Relaxed structures from a DFT study of these cases:
- the reaction MoCl5 → MoCl4* + Cl* on a disordered RuO2 layer on Ru(0001), with 3.8 OH per nm² (a model of ruthenium's native oxide)
- MoCl5 adsorbed on a disordered RuO2 layer on Ru(0001), with 3.8 OH per nm² (a model of ruthenium's native oxide)

They can include metastable forms and reference structures, such as a clean host or a free molecule. Learned potentials proposed many of the starting structures, and made any amorphous part.

A slab (Cl5H6MoO35Ru91, net moment 4.4 μB), relaxed in r2SCAN+rVV10 with the first 25 atoms held:
138
Lattice="13.485 0 0 -6.7425 11.6784 0 0 0 27.5" pbc="T T F"
Ru 1.348 0.779 6
Ru 4.045 0.779 6
Ru 6.742 0.779 6
Ru 9.44 0.779 6
Ru 12.136 0.779 6
Ru 0 3.114 6
Ru 2.697 3.114 6
Ru 5.394 3.114 6
Ru 8.091 3.114 6
Ru 10.788 3.114 6
Ru -1.348 5.45 6
Ru 1.348 5.45 6
Ru 4.045 5.45 6
Ru 6.742 5.45 6
Ru 9.44 5.45 6
Ru -2.697 7.786 6
Ru 0 7.786 6
Ru 2.697 7.786 6
Ru 5.394 7.786 6
Ru 8.091 7.786 6
Ru -4.045 10.121 6
Ru -1.348 10.121 6
Ru 1.348 10.121 6
Ru 4.045 10.121 6
Ru 6.742 10.121 6
Ru 5.388 1.561 8.025
Ru 1.339 3.897 8.026
Ru 9.424 3.874 8.028
Ru -2.674 6.221 8.025
Ru -0.026 6.24 8.04
Ru 2.725 6.238 8.046
Ru 8.086 6.243 8.032
Ru -4.042 8.546 8.04
Ru -1.351 8.564 8.043
Ru 1.349 8.567 8.033
Ru 6.745 8.559 8.018
Ru -5.372 10.917 8.032
Ru -2.707 10.893 8.037
Ru 0.004 1.536 8.078
Ru 10.784 1.531 8.086
Ru 2.673 1.565 8.07
Ru 8.103 1.55 8.08
Ru -1.357 3.899 8.064
Ru 4.046 3.901 8.052
Ru 6.751 3.871 8.05
Ru 5.398 6.222 8.052
Ru 4.07 8.596 8.067
Ru -0.004 10.895 8.059
Ru 2.716 10.887 8.097
Ru 5.392 10.921 8.067
Ru 9.437 5.414 10.027
Ru 1.343 5.521 10.023
Ru 6.672 0.746 10.103
Ru 4.04 0.872 10.112
Ru 5.387 3.085 10.11
Ru 10.74 3.087 10.07
Ru -0.024 3.178 10.078
Ru 2.627 3.176 10.126
Ru 6.764 5.408 10.075
Ru 4.088 5.466 10.142
Ru -2.697 7.719 10.087
Ru 5.419 7.71 10.138
Ru -0.022 7.801 10.109
Ru 2.768 7.798 10.095
Ru 8.163 7.779 10.127
Ru 1.247 10.026 10.138
Ru -3.982 10.054 10.106
Ru -1.308 10.121 10.137
Ru 6.827 10.256 10.051
Ru 1.325 0.828 10.204
Ru 12.179 0.835 10.238
Ru 9.43 0.856 10.239
Ru 8.11 3.028 10.176
Ru -1.304 5.446 10.239
Ru 4.25 10.066 10.287
O 2.589 10.745 11.394
O -0.645 4.201 11.778
O -2.799 9.779 11.842
O 8.961 2.118 11.935
O 9.493 5.009 11.93
O 6.502 0.527 12.006
O 4.016 1.312 11.993
O 6.708 5.106 12.033
O 1.174 6.045 11.984
O 2.305 3.452 12.087
O 5.608 7.487 12.062
O 8.445 7.629 12.139
O 2.963 7.948 12.07
O 1.352 1.021 12.224
O 11.976 1.164 12.242
Ru 6.82 8.953 12.234
O 5.097 10.009 12.227
Ru 6.544 11.397 12.35
Ru -3.885 11.499 12.347
Ru 4.186 3.25 12.384
O 4.112 5.296 12.351
Ru 6.992 2.329 12.637
Ru -3.018 7.91 12.648
Ru 1.64 9.325 12.641
Ru -0.319 7.403 12.654
Ru -0.872 10.358 12.741
Ru -2.191 5.339 12.78
O -5.385 10.267 12.871
Ru 0.886 4.485 13.119
Ru 8.151 5.797 13.124
Ru 2.642 6.431 13.244
Ru 5.7 6.061 13.437
O 5.416 2.688 13.6
O -1.458 8.617 13.581
O 10.979 3.585 13.685
O 7.955 3.91 13.695
O 0.701 10.516 13.748
O -0.539 5.747 13.781
O -3.459 6.394 13.816
O 1.246 7.794 13.797
O 0.227 2.973 13.884
O -2.465 11.197 13.859
Ru 9.343 2.612 14.026
H 7.811 0.465 14.132
Ru 12.187 2.006 14.085
H 4.554 0.395 14.172
O 13.188 0.272 14.346
O 7.714 1.441 14.271
O 7.165 6.943 14.309
O 4.206 7.004 14.449
O 2.288 4.856 14.557
O 10.494 1.043 14.796
H 6.247 4.197 14.936
O 5.551 4.871 14.92
H 6.009 11.355 14.984
H 4.159 6.571 15.316
H 1.85 5.129 15.375
Cl 9.191 3.028 16.308
Cl -1.078 2.326 16.416
Mo 10.37 0.751 16.641
Cl 4.909 10.515 16.688
Cl 1.689 11.258 16.747
Cl 10.486 1.377 18.814

A slab (Cl5H6MoO35Ru91, net moment 1.1 μB), relaxed in r2SCAN+rVV10 with the first 25 atoms held:
138
Lattice="13.485 0 0 -6.7425 11.6784 0 0 0 27.5" pbc="T T F"
Ru 1.348 0.779 6
Ru 4.045 0.779 6
Ru 6.742 0.779 6
Ru 9.44 0.779 6
Ru 12.136 0.779 6
Ru 0 3.114 6
Ru 2.697 3.114 6
Ru 5.394 3.114 6
Ru 8.091 3.114 6
Ru 10.788 3.114 6
Ru -1.348 5.45 6
Ru 1.348 5.45 6
Ru 4.045 5.45 6
Ru 6.742 5.45 6
Ru 9.44 5.45 6
Ru -2.697 7.786 6
Ru 0 7.786 6
Ru 2.697 7.786 6
Ru 5.394 7.786 6
Ru 8.091 7.786 6
Ru -4.045 10.121 6
Ru -1.348 10.121 6
Ru 1.348 10.121 6
Ru 4.045 10.121 6
Ru 6.742 10.121 6
Ru 5.387 1.562 8.026
Ru 1.342 3.898 8.02
Ru 4.036 3.902 8.041
Ru 9.431 3.883 8.013
Ru -2.68 6.233 8.03
Ru -0.015 6.245 8.027
Ru 2.733 6.238 8.049
Ru 1.354 8.566 8.032
Ru 6.747 8.557 8.027
Ru -5.37 10.912 8.036
Ru -2.706 10.887 8.038
Ru 0.008 1.534 8.064
Ru 8.097 1.548 8.063
Ru 10.779 1.546 8.063
Ru 2.666 1.564 8.068
Ru -1.359 3.892 8.05
Ru 6.746 3.885 8.059
Ru 5.411 6.213 8.083
Ru 8.072 6.247 8.062
Ru -4.044 8.54 8.061
Ru -1.358 8.564 8.06
Ru 4.077 8.586 8.068
Ru -0.005 10.892 8.057
Ru 2.711 10.888 8.096
Ru 5.393 10.913 8.063
Ru 9.435 5.426 10.032
Ru 1.348 5.529 10.016
Ru 6.683 0.748 10.105
Ru 4.036 0.865 10.092
Ru 5.395 3.089 10.104
Ru 8.09 3.058 10.111
Ru 10.74 3.094 10.05
Ru -0.025 3.188 10.061
Ru 2.608 3.167 10.131
Ru -1.297 5.431 10.15
Ru 6.771 5.361 10.149
Ru -2.687 7.717 10.14
Ru -0.011 7.801 10.108
Ru 2.781 7.792 10.101
Ru -3.967 10.046 10.126
Ru 1.248 10.03 10.138
Ru -1.303 10.134 10.148
Ru 6.824 10.25 10.051
Ru 1.305 0.835 10.229
Ru 12.167 0.819 10.168
Ru 9.433 0.852 10.195
Ru 4.102 5.456 10.16
Ru 5.435 7.698 10.168
Ru 8.157 7.784 10.181
Ru 4.25 10.064 10.26
O 2.6 10.77 11.374
O -0.573 4.256 11.754
O 8.886 2.167 11.936
O 9.479 5.052 11.925
O -2.818 9.866 11.878
O 6.57 0.545 12.018
O 3.989 1.318 11.96
O 1.197 6.108 11.969
O 2.256 3.502 12.098
O 5.679 7.383 12.108
O 3.006 7.955 12.075
O 1.295 1.086 12.233
O 11.913 1.201 12.186
O 8.35 7.634 12.213
O 5.037 10.047 12.166
Ru 4.118 3.26 12.33
O 6.889 4.805 12.283
Ru 6.745 8.954 12.305
Ru 6.523 11.429 12.317
Ru -3.919 11.53 12.332
O 4.184 5.278 12.399
Ru 6.861 2.431 12.462
Ru -0.285 7.522 12.648
Ru 1.697 9.36 12.646
Ru -2.152 5.474 12.651
Ru -3.092 8.05 12.803
O -5.423 10.35 12.809
Ru -0.83 10.407 12.765
Ru 0.867 4.579 13.131
O 10.993 3.696 13.344
Ru 8.291 5.801 13.267
Ru 2.659 6.444 13.251
Ru 5.758 5.933 13.502
O 5.314 2.658 13.567
O -1.421 8.677 13.618
O -0.56 5.853 13.729
Ru 12.092 2.138 13.832
Ru 9.325 2.738 13.777
O -3.369 6.407 13.827
O 1.298 7.823 13.802
O 0.755 10.551 13.752
O -2.396 11.309 13.827
H 4.628 0.532 14.059
H 7.76 0.703 14.097
O 0.119 3.081 14.058
O 7.672 1.675 14.206
O 13.028 0.427 14.323
O 8.453 4.216 14.328
O 4.25 6.947 14.387
O 2.278 4.904 14.58
H 5.499 3.835 14.726
O 7.262 6.745 14.684
Cl 6.025 9.242 14.724
O 10.565 1.873 14.879
Cl -4.065 8.958 14.932
H 5.802 11.484 14.888
O 5.716 4.754 14.98
H 1.877 5.206 15.406
H 4.246 6.818 15.352
Mo 7.539 7.869 16.142
Cl 8.99 6.501 17.219
Cl 5.682 7.073 17.27
Cl 7.689 9.706 17.505

A slab (Cl5H6MoO35Ru91, net moment 3 μB), relaxed in r2SCAN+rVV10 with the first 25 atoms held:
138
Lattice="13.485 0 0 -6.7425 11.6784 0 0 0 27.5" pbc="T T F"
Ru 1.348 0.779 6
Ru 4.045 0.779 6
Ru 6.742 0.779 6
Ru 9.44 0.779 6
Ru 12.136 0.779 6
Ru 0 3.114 6
Ru 2.697 3.114 6
Ru 5.394 3.114 6
Ru 8.091 3.114 6
Ru 10.788 3.114 6
Ru -1.348 5.45 6
Ru 1.348 5.45 6
Ru 4.045 5.45 6
Ru 6.742 5.45 6
Ru 9.44 5.45 6
Ru -2.697 7.786 6
Ru 0 7.786 6
Ru 2.697 7.786 6
Ru 5.394 7.786 6
Ru 8.091 7.786 6
Ru -4.045 10.121 6
Ru -1.348 10.121 6
Ru 1.348 10.121 6
Ru 4.045 10.121 6
Ru 6.742 10.121 6
Ru 5.387 1.56 8.028
Ru 1.341 3.896 8.028
Ru 9.427 3.875 8.018
Ru -2.675 6.224 8.022
Ru -0.024 6.241 8.036
Ru 2.724 6.238 8.048
Ru 8.082 6.246 8.033
Ru -4.045 8.547 8.045
Ru -1.354 8.566 8.043
Ru 1.349 8.567 8.033
Ru 6.742 8.56 8.02
Ru -5.374 10.916 8.033
Ru -2.707 10.895 8.037
Ru 0.005 1.539 8.072
Ru 8.104 1.549 8.077
Ru 10.783 1.532 8.081
Ru 2.672 1.569 8.073
Ru -1.358 3.898 8.06
Ru 4.044 3.899 8.055
Ru 6.752 3.87 8.062
Ru 5.397 6.221 8.055
Ru 4.069 8.593 8.07
Ru -0.004 10.896 8.058
Ru 2.713 10.886 8.098
Ru 5.392 10.916 8.066
Ru 9.434 5.414 10.015
Ru 1.338 5.523 10.027
Ru 6.679 0.746 10.109
Ru 4.038 0.865 10.109
Ru 5.394 3.083 10.113
Ru 10.727 3.085 10.065
Ru -0.026 3.175 10.075
Ru 6.759 5.404 10.082
Ru 4.086 5.463 10.145
Ru -2.703 7.722 10.09
Ru 5.415 7.707 10.149
Ru -0.025 7.799 10.105
Ru 2.765 7.793 10.103
Ru 8.151 7.785 10.133
Ru 1.244 10.025 10.136
Ru -3.976 10.058 10.111
Ru -1.308 10.128 10.132
Ru 6.825 10.249 10.058
Ru 1.319 0.827 10.2
Ru 12.175 0.845 10.214
Ru 9.439 0.857 10.235
Ru 8.093 3.042 10.156
Ru 2.619 3.168 10.151
Ru -1.306 5.455 10.22
Ru 4.242 10.063 10.283
O 2.585 10.735 11.391
O -0.695 4.208 11.764
O 9.492 5.013 11.912
O -2.826 9.803 11.854
O 6.518 0.513 12.01
O 4.007 1.294 11.991
O 9.068 2.087 11.968
O 6.705 5.051 12.05
O 1.146 6.022 11.986
O 2.263 3.425 12.098
O 5.607 7.467 12.075
O 2.957 7.907 12.084
O 1.321 1.017 12.225
O 11.976 1.206 12.175
O 8.412 7.622 12.152
Ru 6.796 8.959 12.24
O 5.068 10.009 12.227
Ru 4.152 3.244 12.374
O 4.095 5.279 12.355
Ru 6.501 11.42 12.355
Ru -3.915 11.502 12.366
Ru 7.054 2.315 12.616
Ru -3.05 7.936 12.641
Ru 1.644 9.303 12.636
Ru -2.199 5.394 12.733
Ru -0.33 7.415 12.65
Ru -0.874 10.352 12.743
O -5.435 10.285 12.897
Ru 0.832 4.451 13.13
Ru 8.151 5.763 13.127
Ru 2.61 6.389 13.249
Ru 5.703 6.027 13.442
O 5.461 2.691 13.52
O -1.479 8.62 13.58
O 8.032 3.833 13.682
O 0.708 10.491 13.745
O 10.994 3.789 13.801
O -0.551 5.764 13.758
O -3.477 6.416 13.8
O 1.23 7.777 13.797
O 0.149 2.92 13.88
O -2.465 11.204 13.861
Ru 9.511 2.505 13.978
H 7.891 0.436 14.081
Ru 11.963 2.049 14.067
H 4.558 0.406 14.156
O 7.81 1.41 14.238
O 7.168 6.888 14.33
O 13.029 0.315 14.363
O 10.444 0.937 14.427
O 4.189 6.945 14.456
O 2.231 4.818 14.567
H 6.221 4.126 14.901
O 5.547 4.822 14.916
H 5.72 11.396 14.871
H 4.142 6.483 15.307
H 1.778 5.093 15.378
Cl 9.132 3.263 16.26
Cl -1.25 2.449 16.388
Cl -1.317 5.797 16.69
Mo 10.847 4.196 17.517
Cl 9.356 5.602 18.525
Cl 11.605 3.248 19.397

A slab (Cl5H6MoO35Ru91, net moment 3.8 μB), relaxed in r2SCAN+rVV10 with the first 25 atoms held:
138
Lattice="13.485 0 0 -6.7425 11.6784 0 0 0 27.5" pbc="T T F"
Ru 1.348 0.779 6
Ru 4.045 0.779 6
Ru 6.742 0.779 6
Ru 9.44 0.779 6
Ru 12.136 0.779 6
Ru 0 3.114 6
Ru 2.697 3.114 6
Ru 5.394 3.114 6
Ru 8.091 3.114 6
Ru 10.788 3.114 6
Ru -1.348 5.45 6
Ru 1.348 5.45 6
Ru 4.045 5.45 6
Ru 6.742 5.45 6
Ru 9.44 5.45 6
Ru -2.697 7.786 6
Ru 0 7.786 6
Ru 2.697 7.786 6
Ru 5.394 7.786 6
Ru 8.091 7.786 6
Ru -4.045 10.121 6
Ru -1.348 10.121 6
Ru 1.348 10.121 6
Ru 4.045 10.121 6
Ru 6.742 10.121 6
Ru 5.386 1.561 8.032
Ru -1.357 3.9 8.049
Ru 1.338 3.907 8.025
Ru 4.038 3.905 8.038
Ru 9.431 3.882 8.018
Ru -2.679 6.224 8.028
Ru -0.016 6.245 8.046
Ru -4.041 8.544 8.041
Ru 1.349 8.567 8.028
Ru 6.743 8.559 8.018
Ru -5.376 10.917 8.037
Ru -2.703 10.889 8.04
Ru 0.004 1.539 8.065
Ru 10.778 1.541 8.072
Ru 2.668 1.561 8.068
Ru 8.097 1.553 8.075
Ru 6.741 3.878 8.06
Ru 2.725 6.231 8.052
Ru 5.41 6.212 8.073
Ru 8.074 6.237 8.053
Ru -1.34 8.569 8.053
Ru 4.074 8.592 8.066
Ru -0.001 10.893 8.059
Ru 2.712 10.893 8.105
Ru 5.391 10.912 8.06
Ru 9.43 5.419 10.038
Ru 6.683 0.753 10.116
Ru 4.034 0.863 10.102
Ru 5.354 3.091 10.104
Ru 8.107 3.068 10.132
Ru 10.744 3.092 10.053
Ru -0.023 3.178 10.063
Ru 2.609 3.16 10.115
Ru 6.772 5.36 10.144
Ru 1.357 5.521 10.053
Ru -2.681 7.734 10.094
Ru 5.429 7.703 10.148
Ru 0.007 7.793 10.132
Ru 2.762 7.797 10.081
Ru 8.164 7.781 10.127
Ru 1.245 10.027 10.144
Ru -3.997 10.061 10.106
Ru 6.82 10.249 10.058
Ru 1.303 0.828 10.205
Ru 12.166 0.834 10.185
Ru 9.424 0.862 10.215
Ru -1.302 5.455 10.19
Ru 4.1 5.455 10.155
Ru -1.309 10.125 10.153
Ru 4.242 10.06 10.276
O 2.587 10.775 11.384
O -0.771 4.182 11.733
O -2.733 9.932 11.812
O 3.989 1.29 11.987
O 8.834 2.283 11.969
O 9.485 5.088 11.959
O 2.979 8.013 12.039
O 6.555 0.577 12.053
O 11.956 1.196 12.136
O 2.213 3.403 12.094
O 1.29 5.928 12.058
O 5.675 7.397 12.056
O 8.424 7.672 12.128
O 1.268 1.013 12.242
Ru 6.794 8.943 12.234
O 5.046 9.982 12.217
O 6.864 4.799 12.265
Ru 4.093 3.25 12.356
O 4.169 5.287 12.397
Ru 6.469 11.405 12.357
Ru -3.952 11.512 12.35
Ru 6.833 2.471 12.458
Ru -0.17 7.377 12.64
Ru -3.039 8.076 12.612
Ru -2.205 5.472 12.736
Ru 1.684 9.403 12.679
Ru -0.82 10.484 12.811
O -5.46 10.286 12.905
Ru 0.72 4.307 13.114
Ru 2.777 6.532 13.247
Ru 8.226 5.842 13.251
O -1.383 8.64 13.434
Ru 5.793 5.982 13.492
O 5.33 2.748 13.565
O 10.979 3.791 13.65
O -0.526 5.738 13.746
O -3.414 6.586 13.79
O 1.34 7.822 13.815
O 0.705 10.509 13.834
Ru 9.395 2.707 13.891
O 0.012 2.824 13.918
O -2.524 11.208 13.887
Ru 11.796 2.001 13.995
O 10.164 0.99 14.105
H 7.747 0.798 14.156
O 7.626 1.764 14.238
H 4.433 0.398 14.26
O 8.383 4.246 14.299
O 7.171 7.015 14.336
O 12.769 0.23 14.365
O 2.2 4.909 14.394
O 4.333 7.017 14.464
H 5.391 11.294 14.756
H 6.374 4.17 15.021
O 5.657 4.826 14.993
H 1.82 5.111 15.263
H 4.264 6.655 15.361
Cl 11.261 2.455 16.282
Cl -2.465 5.759 16.486
Cl 0.812 3.624 16.914
Mo -1.187 4.373 17.675
Cl -0.258 6.002 18.964
Cl 11.325 3.286 19.374

A slab (Cl5H6MoO35Ru91, net moment 1.8 μB), relaxed in r2SCAN+rVV10 with the first 25 atoms held:
138
Lattice="13.485 0 0 -6.7425 11.6784 0 0 0 27.5" pbc="T T F"
Ru 1.348 0.779 6
Ru 4.045 0.779 6
Ru 6.742 0.779 6
Ru 9.44 0.779 6
Ru 12.136 0.779 6
Ru 0 3.114 6
Ru 2.697 3.114 6
Ru 5.394 3.114 6
Ru 8.091 3.114 6
Ru 10.788 3.114 6
Ru -1.348 5.45 6
Ru 1.348 5.45 6
Ru 4.045 5.45 6
Ru 6.742 5.45 6
Ru 9.44 5.45 6
Ru -2.697 7.786 6
Ru 0 7.786 6
Ru 2.697 7.786 6
Ru 5.394 7.786 6
Ru 8.091 7.786 6
Ru -4.045 10.121 6
Ru -1.348 10.121 6
Ru 1.348 10.121 6
Ru 4.045 10.121 6
Ru 6.742 10.121 6
Ru 5.384 1.559 8.023
Ru 1.334 3.901 8.023
Ru 4.036 3.905 8.036
Ru 9.431 3.883 8.027
Ru -2.675 6.218 8.035
Ru -0.027 6.239 8.047
Ru -4.04 8.541 8.033
Ru -1.346 8.566 8.042
Ru 1.358 8.573 8.044
Ru 6.745 8.552 8.011
Ru -5.375 10.919 8.023
Ru -2.704 10.892 8.031
Ru 0.009 1.538 8.077
Ru 10.78 1.542 8.077
Ru 2.668 1.558 8.065
Ru 8.101 1.554 8.076
Ru -1.357 3.905 8.059
Ru 6.744 3.88 8.051
Ru 2.725 6.235 8.051
Ru 5.409 6.21 8.071
Ru 8.079 6.231 8.056
Ru 4.07 8.591 8.07
Ru 0.006 10.888 8.064
Ru 2.711 10.889 8.109
Ru 5.385 10.915 8.05
Ru 1.346 5.525 10.039
Ru 6.823 10.25 10.025
Ru 6.681 0.754 10.096
Ru 4.035 0.869 10.105
Ru 8.123 3.048 10.15
Ru 5.363 3.089 10.095
Ru 10.746 3.093 10.067
Ru -0.033 3.182 10.075
Ru 2.609 3.161 10.109
Ru 6.772 5.359 10.141
Ru 9.436 5.414 10.061
Ru -2.689 7.736 10.082
Ru 5.434 7.707 10.133
Ru -0.002 7.8 10.111
Ru 2.768 7.795 10.101
Ru 8.176 7.779 10.113
Ru -3.99 10.063 10.088
Ru -1.314 10.129 10.148
Ru 1.309 0.829 10.246
Ru 12.165 0.833 10.188
Ru 9.425 0.859 10.221
Ru 4.096 5.461 10.153
Ru 1.248 10.019 10.188
Ru -1.306 5.459 10.267
Ru 4.253 10.062 10.275
O 2.613 10.789 11.395
O -0.714 4.187 11.785
O -2.75 9.842 11.801
O 6.553 0.618 12.012
O 3.994 1.331 11.979
O 8.807 2.324 11.979
O 9.48 5.054 11.993
O 1.23 6.021 12.013
O 5.681 7.44 12.043
O 2.231 3.481 12.075
O 8.483 7.679 12.099
O 2.996 8.02 12.06
O 11.999 1.183 12.155
Ru 6.856 8.945 12.214
O 5.131 10.005 12.178
O 1.346 1.059 12.264
Ru 4.108 3.291 12.331
O 6.839 4.838 12.254
Ru 6.57 11.415 12.296
Ru -3.89 11.508 12.328
Ru 6.821 2.508 12.444
O 4.154 5.316 12.389
Ru -0.229 7.432 12.637
Ru -2.971 7.981 12.611
Ru -0.838 10.441 12.727
Ru -2.201 5.352 12.82
Ru 1.734 9.442 12.773
O -5.372 10.278 12.86
Ru 0.813 4.439 13.123
Ru 8.211 5.889 13.219
Ru 2.716 6.498 13.239
Ru 5.761 6.023 13.472
O -1.39 8.672 13.502
O 5.303 2.788 13.564
O 10.93 3.561 13.739
O -0.54 5.774 13.773
O -3.419 6.53 13.818
O 1.301 7.829 13.809
O 0.674 10.625 13.781
O -2.447 11.225 13.841
O 0.131 2.949 13.925
Ru 12.102 1.953 14.04
H 7.586 0.742 14.079
Ru 9.157 2.777 14.08
H 4.545 0.424 14.171
O 7.481 1.714 14.208
O 12.988 0.127 14.297
O 10.293 1.094 14.319
O 7.128 7.102 14.264
O 8.332 4.436 14.363
O 2.304 4.879 14.461
O 4.261 6.981 14.461
H 4.361 7.944 14.566
H 5.607 11.174 14.671
Cl 3.475 9.96 14.805
O 5.693 4.825 14.921
H 6.531 4.335 15.028
H 2.008 5.115 15.35
Mo 9.881 0.438 16.086
Cl 12.149 2.01 16.355
Cl 9.135 2.734 16.49
Cl 1.059 11.42 16.605
Cl 4.185 11.138 17.84

A slab (Cl5H6MoO35Ru91, net moment 4.3 μB), relaxed in r2SCAN+rVV10 with the first 25 atoms held:
138
Lattice="13.485 0 0 -6.7425 11.6784 0 0 0 27.5" pbc="T T F"
Ru 1.348 0.779 6
Ru 4.045 0.779 6
Ru 6.742 0.779 6
Ru 9.44 0.779 6
Ru 12.136 0.779 6
Ru 0 3.114 6
Ru 2.697 3.114 6
Ru 5.394 3.114 6
Ru 8.091 3.114 6
Ru 10.788 3.114 6
Ru -1.348 5.45 6
Ru 1.348 5.45 6
Ru 4.045 5.45 6
Ru 6.742 5.45 6
Ru 9.44 5.45 6
Ru -2.697 7.786 6
Ru 0 7.786 6
Ru 2.697 7.786 6
Ru 5.394 7.786 6
Ru 8.091 7.786 6
Ru -4.045 10.121 6
Ru -1.348 10.121 6
Ru 1.348 10.121 6
Ru 4.045 10.121 6
Ru 6.742 10.121 6
Ru 5.388 1.562 8.024
Ru 1.34 3.896 8.026
Ru 6.751 3.871 8.05
Ru 9.424 3.873 8.027
Ru -2.674 6.221 8.025
Ru -0.026 6.24 8.04
Ru 2.725 6.238 8.046
Ru 8.086 6.244 8.033
Ru -4.042 8.546 8.041
Ru -1.351 8.564 8.044
Ru 1.35 8.567 8.033
Ru 6.745 8.557 8.019
Ru -5.37 10.918 8.031
Ru -2.707 10.893 8.036
Ru 0.007 1.532 8.082
Ru 10.783 1.532 8.086
Ru 2.668 1.562 8.072
Ru 8.103 1.552 8.081
Ru -1.357 3.899 8.063
Ru 4.045 3.901 8.052
Ru 5.397 6.222 8.052
Ru 4.069 8.596 8.066
Ru -0.003 10.895 8.058
Ru 2.716 10.887 8.097
Ru 5.391 10.92 8.064
Ru 9.437 5.414 10.025
Ru 1.344 5.521 10.024
Ru 6.827 10.253 10.045
Ru 6.672 0.746 10.103
Ru 4.041 0.872 10.109
Ru 5.386 3.086 10.11
Ru 10.739 3.089 10.069
Ru -0.024 3.18 10.078
Ru 2.624 3.173 10.125
Ru 6.764 5.408 10.074
Ru 4.088 5.467 10.143
Ru -2.697 7.72 10.087
Ru 5.421 7.713 10.136
Ru -0.02 7.8 10.109
Ru 2.768 7.797 10.095
Ru 8.163 7.781 10.128
Ru 1.247 10.026 10.139
Ru -3.978 10.053 10.106
Ru -1.307 10.122 10.136
Ru 1.316 0.831 10.241
Ru 12.17 0.837 10.232
Ru 9.43 0.856 10.239
Ru 8.111 3.03 10.18
Ru -1.303 5.448 10.237
Ru 4.25 10.068 10.284
O 2.591 10.744 11.395
O -0.649 4.202 11.773
O -2.788 9.786 11.842
O 8.961 2.117 11.934
O 9.497 5.017 11.928
O 6.505 0.528 12.007
O 4.023 1.313 11.989
O 6.711 5.113 12.033
O 1.176 6.041 11.986
O 2.311 3.455 12.087
O 5.617 7.498 12.061
O 8.45 7.635 12.142
O 2.967 7.947 12.071
O 11.972 1.161 12.234
Ru 6.83 8.962 12.239
O 5.114 10.025 12.215
O 1.365 1.045 12.259
Ru 6.566 11.412 12.333
Ru -3.876 11.5 12.342
Ru 4.193 3.252 12.383
O 4.117 5.298 12.351
Ru 6.994 2.332 12.632
Ru -3.014 7.915 12.648
Ru 1.644 9.325 12.643
Ru -0.315 7.402 12.656
Ru -0.863 10.361 12.743
Ru -2.19 5.346 12.778
O -5.373 10.277 12.891
Ru 0.883 4.477 13.115
Ru 8.155 5.801 13.124
Ru 2.645 6.429 13.245
Ru 5.705 6.069 13.436
O 5.419 2.687 13.6
O -1.453 8.619 13.581
O 10.974 3.599 13.676
O 7.965 3.911 13.685
O -0.536 5.744 13.782
O -3.455 6.401 13.817
O 1.25 7.792 13.798
O 0.709 10.517 13.751
O 0.213 2.954 13.861
O -2.454 11.209 13.864
Ru 9.353 2.616 14.038
H 7.819 0.479 14.144
Ru 12.16 2.004 14.075
H 4.576 0.41 14.157
O 13.043 0.193 14.342
O 7.717 1.454 14.277
O 7.17 6.948 14.311
O 4.207 7.002 14.45
O 2.281 4.851 14.557
O 10.476 1.031 14.824
H 0.355 0.209 14.89
H 6.261 4.206 14.933
O 5.557 4.872 14.915
H 4.162 6.566 15.315
H 1.839 5.131 15.371
Cl 9.211 3.058 16.302
Cl -1.051 2.325 16.406
Mo 10.403 0.738 16.656
Cl 1.713 11.259 16.751
Cl 4.94 10.566 16.852
Cl 10.444 1.448 18.809
